Relaxed crystal structures

La2CuN2 (I4/mmm), relaxed in r2SCAN:
{"group": "I4/mmm", "cell": {"a": 3.787, "c": 12.125}, "sites": [["La", "4e", 0, 0, 0.3513], ["Cu", "2a", 0, 0, 0], ["N", "4e", 0, 0, 0.155]]}

SrLa3Cu2N4 (Amm2), relaxed in r2SCAN:
{"group": "Amm2", "cell": {"a": 5.358, "b": 5.364, "c": 12.205}, "sites": [["Sr", "2a", 0, 0, 0.358], ["La", "2a", 0, 0, 0.6562], ["La", "2b", 0.5, 0, 0.8576], ["La", "2b", 0.5, 0, 0.1583], ["Cu", "2a", 0, 0, 0.0001], ["Cu", "2b", 0.5, 0, 0.5062], ["N", "2a", 0, 0, 0.1511], ["N", "2a", 0, 0, 0.8467], ["N", "2b", 0.5, 0, 0.6612], ["N", "2b", 0.5, 0, 0.353]]}

BaLa3Cu2N4 (Amm2), relaxed in r2SCAN:
{"group": "Amm2", "cell": {"a": 5.481, "b": 5.47, "c": 12.181}, "sites": [["Ba", "2a", 0, 0, 0.361], ["La", "2a", 0, 0, 0.6516], ["La", "2b", 0.5, 0, 0.8486], ["La", "2b", 0.5, 0, 0.1526], ["Cu", "2a", 0, 0, 0.9927], ["Cu", "2b", 0.5, 0, 0.5001], ["N", "2a", 0, 0, 0.1423], ["N", "2a", 0, 0, 0.8378], ["N", "2b", 0.5, 0, 0.6547], ["N", "2b", 0.5, 0, 0.345]]}

BaAc3Cu2N4 (Amm2), relaxed in r2SCAN:
{"group": "Amm2", "cell": {"a": 5.626, "b": 5.628, "c": 12.434}, "sites": [["Ba", "2a", 0, 0, 0.356], ["Ac", "2a", 0, 0, 0.6462], ["Ac", "2b", 0.5, 0, 0.8516], ["Ac", "2b", 0.5, 0, 0.1495], ["Cu", "2a", 0, 0, 0.9915], ["Cu", "2b", 0.5, 0, 0.4988], ["N", "2a", 0, 0, 0.14], ["N", "2a", 0, 0, 0.8397], ["N", "2b", 0.5, 0, 0.6516], ["N", "2b", 0.5, 0, 0.3473]]}

BaCaLa6Cu4N8 (Amm2), relaxed in r2SCAN:
{"group": "Amm2", "cell": {"a": 10.729, "b": 5.386, "c": 12.185}, "sites": [["Ba", "2a", 0, 0, 0.366], ["Ca", "2b", 0.5, 0, 0.343], ["La", "2a", 0, 0, 0.6555], ["La", "2b", 0.5, 0, 0.6494], ["La", "4c", 0.258, 0, 0.8535], ["La", "4c", 0.2521, 0, 0.1551], ["Cu", "2a", 0, 0, 0.997], ["Cu", "2b", 0.5, 0, -0.0044], ["Cu", "4c", 0.2609, 0, 0.5023], ["N", "2a", 0, 0, 0.1473], ["N", "2a", 0, 0, 0.8423], ["N", "2b", 0.5, 0, 0.1474], ["N", "2b", 0.5, 0, 0.842], ["N", "4c", 0.2525, 0, 0.6574], ["N", "4c", 0.2674, 0, 0.349]]}

BaLa2Cu2N3 (I4/mmm), relaxed in r2SCAN:
{"group": "I4/mmm", "cell": {"a": 3.907, "c": 19.209}, "sites": [["Ba", "2b", 0, 0, 0.5], ["La", "4e", 0, 0, 0.3123], ["Cu", "4e", 0, 0, 0.0947], ["N", "2a", 0, 0, 0], ["N", "4e", 0, 0, 0.1919]]}

BaSr2La9Cu6N12 (Amm2), relaxed in r2SCAN:
{"group": "Amm2", "cell": {"a": 16.194, "b": 5.4, "c": 12.195}, "sites": [["Ba", "2a", 0, 0, 0.366], ["Sr", "4c", 0.3354, 0, 0.3534], ["La", "2a", 0, 0, 0.6558], ["La", "4c", 0.1704, 0, 0.8534], ["La", "4c", 0.1682, 0, 0.1557], ["La", "4c", 0.3345, 0, 0.652], ["La", "2b", 0.5, 0, 0.8531], ["La", "2b", 0.5, 0, 0.154], ["Cu", "2a", 0, 0, 0.997], ["Cu", "4c", 0.1717, 0, 0.5033], ["Cu", "4c", 0.3345, 0, 0.9958], ["Cu", "2b", 0.5, 0, 0.5018], ["N", "2a", 0, 0, 0.1469], ["N", "2a", 0, 0, 0.8422], ["N", "4c", 0.1683, 0, 0.6582], ["N", "4c", 0.1736, 0, 0.3494], ["N", "4c", 0.3346, 0, 0.1466], ["N", "4c", 0.3344, 0, 0.8422], ["N", "2b", 0.5, 0, 0.657], ["N", "2b", 0.5, 0, 0.3485]]}

RaCa2La9Cu6N12 (Amm2), relaxed in r2SCAN:
{"group": "Amm2", "cell": {"a": 16.059, "b": 5.373, "c": 12.195}, "sites": [["Ra", "2a", 0, 0, 0.372], ["Ca", "4c", 0.3374, 0, 0.3437], ["La", "2a", 0, 0, 0.658], ["La", "4c", 0.1754, 0, 0.854], ["La", "4c", 0.1705, 0, 0.156], ["La", "4c", 0.3363, 0, 0.6496], ["La", "2b", 0.5, 0, 0.8534], ["La", "2b", 0.5, 0, 0.153], ["Cu", "2a", 0, 0, 0.998], ["Cu", "4c", 0.1781, 0, 0.5034], ["Cu", "4c", 0.336, 0, 0.9961], ["Cu", "2b", 0.5, 0, 0.4997], ["N", "2a", 0, 0, 0.1475], ["N", "2a", 0, 0, 0.8423], ["N", "4c", 0.1701, 0, 0.6583], ["N", "4c", 0.1834, 0, 0.3499], ["N", "4c", 0.3358, 0, 0.1483], ["N", "4c", 0.3362, 0, 0.8427], ["N", "2b", 0.5, 0, 0.6553], ["N", "2b", 0.5, 0, 0.3473]]}

BaSr2La9Cu6N12 (C2/m), relaxed in r2SCAN:
{"group": "C2/m", "cell": {"a": 10.822, "b": 32.346, "c": 6.671, "beta": 113.85}, "sites": [["Ba", "4i", 0.3201, 0, 0.2767], ["Sr", "8j", 0.8242, 0.1673, 0.2938], ["La", "4i", 0.8259, 0, 0.3049], ["La", "8j", 0.0737, 0.0853, 0.301], ["La", "8j", 0.5774, 0.0838, 0.3021], ["La", "8j", 0.3241, 0.1673, 0.3026], ["La", "8j", 0.075, 0.249, 0.3006], ["Cu", "2a", 0, 0, 0], ["Cu", "2b", 0, 0.5, 0], ["Cu", "8j", 0.2497, 0.0856, -0.0005], ["Cu", "4g", 0, 0.167, 0], ["Cu", "4g", 0, 0.3329, 0], ["Cu", "4e", 0.25, 0.25, 0], ["N", "4i", 0.0655, 0, 0.3065], ["N", "4i", 0.5916, 0, 0.3], ["N", "8j", 0.3268, 0.0879, 0.309], ["N", "8j", 0.8272, 0.0829, 0.3083], ["N", "8j", 0.0833, 0.167, 0.3012], ["N", "8j", 0.5723, 0.1671, 0.3073], ["N", "8j", 0.3271, 0.2488, 0.3085]]}
